Relaxed structures from a DFT study of the reaction In (second layer) + Si (top layer) → In (top layer) + Si (second layer) (direct exchange between the top two layers; the two bonded atoms swap places directly, with no adatom or vacancy to help) on clean Si(001)-2×1, strained by +1.5% in its plane

They can include metastable forms and reference structures, such as a clean host or a free molecule. Learned potentials proposed many of the starting structures, and made any amorphous part.

A slab (H32InSi111, net moment 1 μB), relaxed in r2SCAN+rVV10 with the first 64 atoms held:
144
Lattice="15.6054 0 0 0 15.6054 0 0 0 22.5" pbc="T T F"
H 1.951 0.807 6
H 5.852 0.807 6
H 9.753 0.807 6
H 13.655 0.807 6
H 1.951 3.094 6
H 5.852 3.094 6
H 9.753 3.094 6
H 13.655 3.094 6
H 1.951 4.708 6
H 5.852 4.708 6
H 9.753 4.708 6
H 13.655 4.708 6
H 1.951 6.996 6
H 5.852 6.996 6
H 9.753 6.996 6
H 13.655 6.996 6
H 1.951 8.61 6
H 5.852 8.61 6
H 9.753 8.61 6
H 13.655 8.61 6
H 1.951 10.897 6
H 5.852 10.897 6
H 9.753 10.897 6
H 13.655 10.897 6
H 1.951 12.511 6
H 5.852 12.511 6
H 9.753 12.511 6
H 13.655 12.511 6
H 1.951 14.798 6
H 5.852 14.798 6
H 9.753 14.798 6
H 13.655 14.798 6
Si 1.951 1.951 6.955
Si 5.852 1.951 6.955
Si 9.753 1.951 6.955
Si 13.655 1.951 6.955
Si 1.951 5.852 6.955
Si 5.852 5.852 6.955
Si 9.753 5.852 6.955
Si 13.655 5.852 6.955
Si 1.951 9.753 6.955
Si 5.852 9.753 6.955
Si 9.753 9.753 6.955
Si 13.655 9.753 6.955
Si 1.951 13.655 6.955
Si 5.852 13.655 6.955
Si 9.753 13.655 6.955
Si 13.655 13.655 6.955
Si 0 1.951 8.3
Si 3.901 1.951 8.3
Si 7.803 1.951 8.3
Si 11.704 1.951 8.3
Si 0 5.852 8.3
Si 3.901 5.852 8.3
Si 7.803 5.852 8.3
Si 11.704 5.852 8.3
Si 0 9.753 8.3
Si 3.901 9.753 8.3
Si 7.803 9.753 8.3
Si 11.704 9.753 8.3
Si 0 13.655 8.3
Si 3.901 13.655 8.3
Si 7.803 13.655 8.3
Si 11.704 13.655 8.3
Si 3.922 0.003 9.639
Si 3.967 3.906 9.633
Si 11.79 3.903 9.622
Si 15.595 3.902 9.637
Si 3.898 7.817 9.63
Si 15.53 7.81 9.625
Si 3.972 11.709 9.642
Si 7.789 11.704 9.647
Si 11.767 11.706 9.639
Si 15.596 11.707 9.643
Si 7.744 15.604 9.638
Si 11.73 15.594 9.636
Si 15.558 15.604 9.628
Si 7.797 3.909 9.654
Si 7.736 7.788 9.669
Si 11.663 7.776 9.691
Si 1.927 0.008 10.876
Si 9.828 3.841 10.857
Si 1.983 3.907 10.871
Si 1.899 7.824 10.866
Si 9.788 11.643 10.882
Si 1.991 11.712 10.881
Si 9.733 15.52 10.867
Si 9.664 7.643 11.016
Si 5.827 0.029 11.083
Si 5.871 3.942 11.086
Si 13.693 3.918 11.083
Si 5.786 7.844 11.074
Si 13.621 7.823 11.068
Si 5.887 11.73 11.101
Si 13.688 11.718 11.082
Si 13.649 15.598 11.062
Si 9.774 1.877 12.116
Si 1.967 1.96 12.184
Si 1.887 5.868 12.154
Si 9.756 9.685 12.19
Si 1.953 9.763 12.192
Si 9.759 13.587 12.22
Si 1.959 13.665 12.183
Si 13.711 1.943 12.438
Si 9.779 5.597 12.391
Si 5.704 5.912 12.445
Si 5.864 1.994 12.465
Si 13.701 5.89 12.467
Si 5.866 9.787 12.504
Si 13.66 9.77 12.468
Si 5.858 13.698 12.49
Si 13.668 13.671 12.481
Si 7.974 2.021 13.599
Si 11.65 1.981 13.619
Si 0.136 1.853 13.707
Si 3.803 2.085 13.713
Si 3.685 5.78 13.659
Si 0.113 5.982 13.715
Si 0.112 9.668 13.712
Si 3.792 9.882 13.729
Si 7.968 9.865 13.708
Si 11.604 9.883 13.69
Si 3.789 13.583 13.713
Si 11.614 13.561 13.73
Si 0.128 13.774 13.711
Si 11.71 5.877 13.752
Si 7.894 13.931 13.766
In 7.524 6.352 14.233
Si 2.913 0.034 14.437
Si 10.698 0.002 14.42
Si 0.989 3.919 14.427
Si 8.721 4.141 14.368
Si 2.872 7.841 14.436
Si 0.998 11.719 14.439
Si 8.843 11.925 14.383
Si 10.704 7.894 14.493
Si 11.001 3.91 14.805
Si 0.685 0.014 15.133
Si 8.478 0.206 15.103
Si 3.214 3.939 15.107
Si 0.649 7.829 15.14
Si 3.226 11.734 15.129
Si 11.061 11.725 15.154
Si 8.613 8.317 15.428

A slab (H32InSi111, net moment 1 μB), relaxed in r2SCAN+rVV10 with the first 64 atoms held:
144
Lattice="15.6054 0 0 0 15.6054 0 0 0 22.5" pbc="T T F"
H 1.951 0.807 6
H 5.852 0.807 6
H 9.753 0.807 6
H 13.655 0.807 6
H 1.951 3.094 6
H 5.852 3.094 6
H 9.753 3.094 6
H 13.655 3.094 6
H 1.951 4.708 6
H 5.852 4.708 6
H 9.753 4.708 6
H 13.655 4.708 6
H 1.951 6.996 6
H 5.852 6.996 6
H 9.753 6.996 6
H 13.655 6.996 6
H 1.951 8.61 6
H 5.852 8.61 6
H 9.753 8.61 6
H 13.655 8.61 6
H 1.951 10.897 6
H 5.852 10.897 6
H 9.753 10.897 6
H 13.655 10.897 6
H 1.951 12.511 6
H 5.852 12.511 6
H 9.753 12.511 6
H 13.655 12.511 6
H 1.951 14.798 6
H 5.852 14.798 6
H 9.753 14.798 6
H 13.655 14.798 6
Si 1.951 1.951 6.955
Si 5.852 1.951 6.955
Si 9.753 1.951 6.955
Si 13.655 1.951 6.955
Si 1.951 5.852 6.955
Si 5.852 5.852 6.955
Si 9.753 5.852 6.955
Si 13.655 5.852 6.955
Si 1.951 9.753 6.955
Si 5.852 9.753 6.955
Si 9.753 9.753 6.955
Si 13.655 9.753 6.955
Si 1.951 13.655 6.955
Si 5.852 13.655 6.955
Si 9.753 13.655 6.955
Si 13.655 13.655 6.955
Si 0 1.951 8.3
Si 3.901 1.951 8.3
Si 7.803 1.951 8.3
Si 11.704 1.951 8.3
Si 0 5.852 8.3
Si 3.901 5.852 8.3
Si 7.803 5.852 8.3
Si 11.704 5.852 8.3
Si 0 9.753 8.3
Si 3.901 9.753 8.3
Si 7.803 9.753 8.3
Si 11.704 9.753 8.3
Si 0 13.655 8.3
Si 3.901 13.655 8.3
Si 7.803 13.655 8.3
Si 11.704 13.655 8.3
Si 3.964 0 9.634
Si 7.789 0 9.642
Si 11.776 0 9.632
Si 15.594 0 9.643
Si 3.911 3.896 9.633
Si 7.748 3.905 9.648
Si 11.717 3.902 9.648
Si 15.547 3.897 9.631
Si 3.971 7.803 9.647
Si 15.587 7.803 9.643
Si 3.911 11.71 9.634
Si 7.748 11.7 9.648
Si 11.717 11.703 9.648
Si 15.546 11.708 9.63
Si 7.785 7.803 9.652
Si 11.746 7.803 9.657
Si 1.988 0.001 10.878
Si 1.917 3.898 10.875
Si 9.729 3.916 10.909
Si 1.983 7.803 10.876
Si 9.765 7.801 10.924
Si 1.916 11.708 10.874
Si 9.729 11.685 10.911
Si 9.797 15.603 10.864
Si 5.875 -0.001 11.08
Si 13.687 0.001 11.085
Si 5.811 3.889 11.07
Si 13.638 3.888 11.072
Si 5.887 7.803 11.11
Si 13.677 7.803 11.085
Si 5.811 11.716 11.07
Si 13.637 11.717 11.071
Si 9.767 1.94 12.182
Si 1.955 1.951 12.186
Si 1.947 5.85 12.179
Si 1.947 9.757 12.18
Si 1.949 13.656 12.184
Si 9.763 13.662 12.183
Si 9.705 5.857 12.255
Si 9.705 9.744 12.256
Si 5.847 1.943 12.475
Si 13.661 1.948 12.482
Si 5.836 5.815 12.475
Si 13.676 5.832 12.46
Si 5.837 9.791 12.476
Si 13.676 9.773 12.458
Si 5.847 13.661 12.477
Si 13.659 13.658 12.482
Si 3.788 1.848 13.717
Si 11.599 1.834 13.715
Si 7.92 2.001 13.692
Si 0.121 2.052 13.712
Si 7.848 5.609 13.736
Si 0.12 5.741 13.708
Si 3.777 5.946 13.701
Si 11.639 5.902 13.713
Si 3.777 9.663 13.702
Si 11.64 9.706 13.713
Si 0.119 9.865 13.708
Si 7.849 9.997 13.739
Si 0.117 13.554 13.713
Si 7.919 13.6 13.697
Si 3.782 13.761 13.712
Si 11.598 13.773 13.713
Si 1.002 0 14.439
Si 8.825 -0.001 14.413
Si 2.898 3.898 14.44
Si 10.687 3.869 14.43
Si 0.991 7.803 14.427
Si 2.895 11.711 14.437
Si 10.687 11.739 14.43
In 8.525 7.802 14.82
Si 11.142 7.804 15.004
Si 3.23 0 15.131
Si 8.465 3.8 15.124
Si 0.67 3.898 15.132
Si 3.221 7.804 15.105
Si 0.668 11.708 15.132
Si 8.468 11.803 15.131
Si 11.052 0 15.158

A slab (H32InSi111, net moment 1 μB), relaxed in r2SCAN+rVV10 with the first 64 atoms held:
144
Lattice="15.6054 0 0 0 15.6054 0 0 0 22.5" pbc="T T F"
H 1.951 0.807 6
H 5.852 0.807 6
H 9.753 0.807 6
H 13.655 0.807 6
H 1.951 3.094 6
H 5.852 3.094 6
H 9.753 3.094 6
H 13.655 3.094 6
H 1.951 4.708 6
H 5.852 4.708 6
H 9.753 4.708 6
H 13.655 4.708 6
H 1.951 6.996 6
H 5.852 6.996 6
H 9.753 6.996 6
H 13.655 6.996 6
H 1.951 8.61 6
H 5.852 8.61 6
H 9.753 8.61 6
H 13.655 8.61 6
H 1.951 10.897 6
H 5.852 10.897 6
H 9.753 10.897 6
H 13.655 10.897 6
H 1.951 12.511 6
H 5.852 12.511 6
H 9.753 12.511 6
H 13.655 12.511 6
H 1.951 14.798 6
H 5.852 14.798 6
H 9.753 14.798 6
H 13.655 14.798 6
Si 1.951 1.951 6.955
Si 5.852 1.951 6.955
Si 9.753 1.951 6.955
Si 13.655 1.951 6.955
Si 1.951 5.852 6.955
Si 5.852 5.852 6.955
Si 9.753 5.852 6.955
Si 13.655 5.852 6.955
Si 1.951 9.753 6.955
Si 5.852 9.753 6.955
Si 9.753 9.753 6.955
Si 13.655 9.753 6.955
Si 1.951 13.655 6.955
Si 5.852 13.655 6.955
Si 9.753 13.655 6.955
Si 13.655 13.655 6.955
Si 0 1.951 8.3
Si 3.901 1.951 8.3
Si 7.803 1.951 8.3
Si 11.704 1.951 8.3
Si 0 5.852 8.3
Si 3.901 5.852 8.3
Si 7.803 5.852 8.3
Si 11.704 5.852 8.3
Si 0 9.753 8.3
Si 3.901 9.753 8.3
Si 7.803 9.753 8.3
Si 11.704 9.753 8.3
Si 0 13.655 8.3
Si 3.901 13.655 8.3
Si 7.803 13.655 8.3
Si 11.704 13.655 8.3
Si 11.759 0.003 9.647
Si 3.924 3.901 9.646
Si 15.546 3.901 9.633
Si 3.957 7.81 9.626
Si 11.759 7.799 9.646
Si 15.594 7.807 9.635
Si 3.912 11.704 9.642
Si 7.734 11.704 9.637
Si 11.719 11.704 9.643
Si 15.54 11.704 9.636
Si 3.957 15.598 9.626
Si 15.594 15.601 9.636
Si 7.796 0.005 9.656
Si 7.749 3.901 9.652
Si 11.714 3.901 9.653
Si 7.796 7.797 9.655
Si 9.792 0.035 10.923
Si 1.921 3.901 10.874
Si 9.724 3.902 10.917
Si 1.984 7.808 10.874
Si 9.791 7.768 10.922
Si 1.913 11.704 10.879
Si 9.715 11.705 10.872
Si 1.984 15.601 10.873
Si 5.83 3.901 11.098
Si 13.636 3.901 11.078
Si 5.863 7.821 11.064
Si 13.691 7.815 11.071
Si 5.817 11.704 11.085
Si 13.628 11.704 11.084
Si 5.863 15.587 11.064
Si 13.691 15.593 11.071
Si 1.949 1.949 12.176
Si 1.949 5.854 12.175
Si 1.949 9.754 12.187
Si 9.749 9.753 12.19
Si 1.949 13.654 12.185
Si 9.749 13.656 12.193
Si 9.739 1.991 12.275
Si 9.739 5.814 12.276
Si 5.813 1.912 12.454
Si 13.682 1.935 12.453
Si 5.814 5.89 12.454
Si 13.682 5.869 12.453
Si 5.847 9.758 12.483
Si 13.657 9.758 12.48
Si 5.847 13.649 12.484
Si 13.657 13.651 12.481
Si 3.771 1.836 13.706
Si 7.822 1.877 13.726
Si 11.664 1.853 13.722
Si 0.123 2.047 13.7
Si 0.123 5.756 13.699
Si 7.821 5.916 13.729
Si 3.771 5.967 13.705
Si 11.665 5.955 13.722
Si 3.782 9.652 13.715
Si 11.593 9.663 13.711
Si 0.114 9.859 13.715
Si 7.909 9.9 13.719
Si 0.115 13.549 13.714
Si 7.907 13.501 13.722
Si 11.595 13.749 13.716
Si 3.782 13.754 13.714
Si 2.907 3.901 14.423
Si 0.998 7.808 14.437
Si 8.8 7.882 14.408
Si 2.898 11.703 14.44
Si 8.798 15.518 14.411
Si 0.998 15.6 14.437
Si 10.706 11.706 14.453
Si 11.013 3.904 14.59
Si 0.678 3.901 15.106
Si 3.224 7.806 15.132
Si 11.038 7.81 15.122
Si 0.67 11.704 15.133
Si 3.224 15.601 15.131
Si 11.038 15.603 15.124
Si 8.471 11.7 15.163
In 8.461 3.896 15.271

A slab (H32InSi111, net moment 1 μB), relaxed in r2SCAN+rVV10 with the first 64 atoms held:
144
Lattice="15.6054 0 0 0 15.6054 0 0 0 22.5" pbc="T T F"
H 1.951 0.807 6
H 5.852 0.807 6
H 9.753 0.807 6
H 13.655 0.807 6
H 1.951 3.094 6
H 5.852 3.094 6
H 9.753 3.094 6
H 13.655 3.094 6
H 1.951 4.708 6
H 5.852 4.708 6
H 9.753 4.708 6
H 13.655 4.708 6
H 1.951 6.996 6
H 5.852 6.996 6
H 9.753 6.996 6
H 13.655 6.996 6
H 1.951 8.61 6
H 5.852 8.61 6
H 9.753 8.61 6
H 13.655 8.61 6
H 1.951 10.897 6
H 5.852 10.897 6
H 9.753 10.897 6
H 13.655 10.897 6
H 1.951 12.511 6
H 5.852 12.511 6
H 9.753 12.511 6
H 13.655 12.511 6
H 1.951 14.798 6
H 5.852 14.798 6
H 9.753 14.798 6
H 13.655 14.798 6
Si 1.951 1.951 6.955
Si 5.852 1.951 6.955
Si 9.753 1.951 6.955
Si 13.655 1.951 6.955
Si 1.951 5.852 6.955
Si 5.852 5.852 6.955
Si 9.753 5.852 6.955
Si 13.655 5.852 6.955
Si 1.951 9.753 6.955
Si 5.852 9.753 6.955
Si 9.753 9.753 6.955
Si 13.655 9.753 6.955
Si 1.951 13.655 6.955
Si 5.852 13.655 6.955
Si 9.753 13.655 6.955
Si 13.655 13.655 6.955
Si 0 1.951 8.3
Si 3.901 1.951 8.3
Si 7.803 1.951 8.3
Si 11.704 1.951 8.3
Si 0 5.852 8.3
Si 3.901 5.852 8.3
Si 7.803 5.852 8.3
Si 11.704 5.852 8.3
Si 0 9.753 8.3
Si 3.901 9.753 8.3
Si 7.803 9.753 8.3
Si 11.704 9.753 8.3
Si 0 13.655 8.3
Si 3.901 13.655 8.3
Si 7.803 13.655 8.3
Si 11.704 13.655 8.3
Si 7.789 0 9.647
Si 3.898 3.887 9.631
Si 15.53 3.894 9.625
Si 3.967 7.797 9.633
Si 11.79 7.801 9.622
Si 15.594 7.802 9.637
Si 3.922 11.701 9.64
Si 7.744 11.706 9.638
Si 11.73 11.715 9.636
Si 15.558 11.706 9.628
Si 3.973 15.601 9.642
Si 11.767 15.604 9.639
Si 15.596 15.603 9.643
Si 7.737 3.916 9.67
Si 11.663 3.928 9.691
Si 7.797 7.795 9.654
Si 9.788 0.061 10.882
Si 1.899 3.88 10.866
Si 1.983 7.797 10.87
Si 9.828 7.864 10.856
Si 1.927 11.695 10.877
Si 9.732 11.789 10.868
Si 1.991 15.599 10.879
Si 9.665 4.063 11.017
Si 5.787 3.86 11.075
Si 13.622 3.881 11.068
Si 5.871 7.762 11.085
Si 13.693 7.787 11.083
Si 5.827 11.675 11.083
Si 13.649 11.711 11.062
Si 5.887 15.579 11.1
Si 13.688 15.592 11.082
Si 9.775 9.827 12.116
Si 1.952 1.94 12.193
Si 9.755 2.019 12.19
Si 1.887 5.836 12.153
Si 1.967 9.742 12.184
Si 1.959 13.645 12.182
Si 9.759 13.723 12.22
Si 5.703 5.792 12.446
Si 9.782 6.111 12.394
Si 13.71 9.762 12.437
Si 5.866 1.916 12.503
Si 13.661 1.935 12.467
Si 13.702 5.814 12.466
Si 5.863 9.71 12.464
Si 5.858 13.612 12.49
Si 13.667 13.639 12.482
Si 7.973 9.681 13.598
Si 11.65 9.725 13.62
Si 3.791 1.822 13.729
Si 7.968 1.836 13.709
Si 11.604 1.822 13.689
Si 0.111 2.035 13.713
Si 0.114 5.721 13.715
Si 3.683 5.925 13.658
Si 3.803 9.617 13.713
Si 0.135 9.849 13.706
Si 0.128 13.537 13.708
Si 3.788 13.729 13.712
Si 11.612 13.75 13.731
Si 11.714 5.827 13.753
Si 7.894 13.377 13.767
In 7.521 5.351 14.236
Si 2.871 3.863 14.436
Si 8.721 7.561 14.365
Si 0.99 7.784 14.429
Si 2.914 11.671 14.433
Si 10.697 11.704 14.421
Si 8.845 15.382 14.386
Si 0.999 15.591 14.441
Si 10.705 3.811 14.492
Si 10.999 7.793 14.802
Si 0.647 3.875 15.142
Si 3.216 7.764 15.111
Si 8.476 11.496 15.101
Si 0.689 11.69 15.123
Si 3.227 15.577 15.131
Si 11.064 15.587 15.156
Si 8.615 3.386 15.427
